Relaxed surfaces of Ca3Y2C10 (Immm)

Miller indices refer to the conventional cell with roughly a = 3.8 Å, b = 18.9 Å, c = 6.3 Å. A slab's termination, or an adsorbate's site, needn't be the most stable one. Unless it was free, the lattice is the bulk crystal's, which may come from another functional.

A (150) slab (40 C, 12 Ca and 8 Y atoms), relaxed in r2SCAN:
60
Lattice="6.2795 0 0 -3.1398 13.2991 0 0 0 23.4061" pbc="T T F"
C 0.63 2.559 7.607
C 5.65 2.559 7.607
C -0.633 7.972 7.592
C 0.633 7.972 7.592
C -0.633 13.257 7.596
C 0.633 13.257 7.596
Ca 3.14 2.62 7.761
Ca 0 5.306 7.791
C 2.509 5.376 7.758
C 3.771 5.376 7.758
C -2.504 10.613 7.782
Ca 0 10.606 7.799
C 2.504 10.613 7.782
Y 3.14 8.001 7.914
Y 3.14 13.251 7.866
C -2.503 13.22 10.334
C 2.503 13.22 10.334
Ca 0 2.672 10.388
C 2.506 2.7 10.401
C 3.774 2.7 10.401
C -0.633 5.305 10.374
C 0.633 5.305 10.374
Y 3.14 5.321 10.432
Ca 0 7.96 10.371
C 2.492 7.969 10.389
C 3.788 7.969 10.389
C -0.633 10.624 10.395
C 0.633 10.624 10.395
Y 3.14 10.601 10.431
Ca 0 13.263 10.354
C 0.633 2.644 13.012
C 5.646 2.644 13.012
Y 3.14 2.667 12.975
Ca 0 5.308 13.036
C 2.492 5.299 13.017
C 3.788 5.299 13.017
Y 3.14 7.947 12.974
C -0.633 7.964 13.032
C 0.633 7.964 13.032
Ca 0 10.596 13.018
C 2.506 10.569 13.005
C 3.774 10.569 13.005
Ca 0 0.005 13.052
C 2.503 0.049 13.072
C 3.776 0.049 13.072
Y 3.14 0.017 15.54
Y 3.14 5.267 15.492
Ca 0 2.662 15.607
C 2.504 2.656 15.624
C 3.775 2.656 15.624
C 2.509 7.892 15.648
C 3.771 7.892 15.648
Ca 0 7.962 15.615
Ca 3.14 10.648 15.645
C 0.633 0.011 15.81
C 5.647 0.011 15.81
C -0.633 5.297 15.814
C 0.633 5.297 15.814
C -0.63 10.709 15.799
C 0.63 10.709 15.799

A (130) slab (40 C, 12 Ca and 8 Y atoms), relaxed in r2SCAN:
60
Lattice="6.2795 0 0 -3.1398 10.9727 0 0 0 27.6423" pbc="T T F"
C 2.511 8.766 7.545
C 3.769 8.766 7.545
Ca 0 8.706 7.781
C -0.634 6.274 8.272
C 0.634 6.274 8.272
Y 3.14 6.369 8.481
Ca 0 3.837 9.114
C 2.503 3.857 9.1
C 3.777 3.857 9.1
C 0.633 1.316 9.56
C 5.647 1.316 9.56
Y 3.14 1.441 9.851
Ca 3.14 9.754 10.103
C -0.632 9.779 10.216
C 0.632 9.779 10.216
Ca 0 7.04 10.928
C 2.504 7.02 10.875
C 3.775 7.02 10.875
C -0.633 4.518 11.622
C 0.633 4.518 11.622
Y 3.14 4.526 11.66
Ca 0 1.924 12.242
C 2.493 1.949 12.267
C 3.787 1.949 12.267
C -2.507 10.316 12.781
C 2.507 10.316 12.781
Y 0 10.345 12.872
C -0.634 7.813 13.489
C 0.634 7.813 13.489
Ca 3.14 7.781 13.462
Ca 0 5.121 14.181
C 2.506 5.089 14.154
C 3.774 5.089 14.154
Y 3.14 2.558 14.77
C -0.633 2.586 14.862
C 0.633 2.586 14.862
Ca 0 0.005 15.4
C -0.647 10.953 15.376
C 0.647 10.953 15.376
Y 0 8.376 15.982
C 2.507 8.384 16.02
C 3.772 8.384 16.02
Ca 3.14 5.863 16.714
C -0.635 5.883 16.767
C 0.635 5.883 16.767
C 2.508 3.124 17.426
C 3.772 3.124 17.426
Ca 0 3.149 17.539
Y 3.14 0.489 17.792
C 0.633 0.614 18.083
C 5.647 0.614 18.083
C -0.637 9.045 18.542
C 0.637 9.045 18.542
Ca 3.14 9.065 18.528
Y 0 6.533 19.161
C 2.506 6.628 19.37
C 3.773 6.628 19.37
Ca 3.14 4.197 19.861
C -0.629 4.136 20.097
C 0.629 4.136 20.097
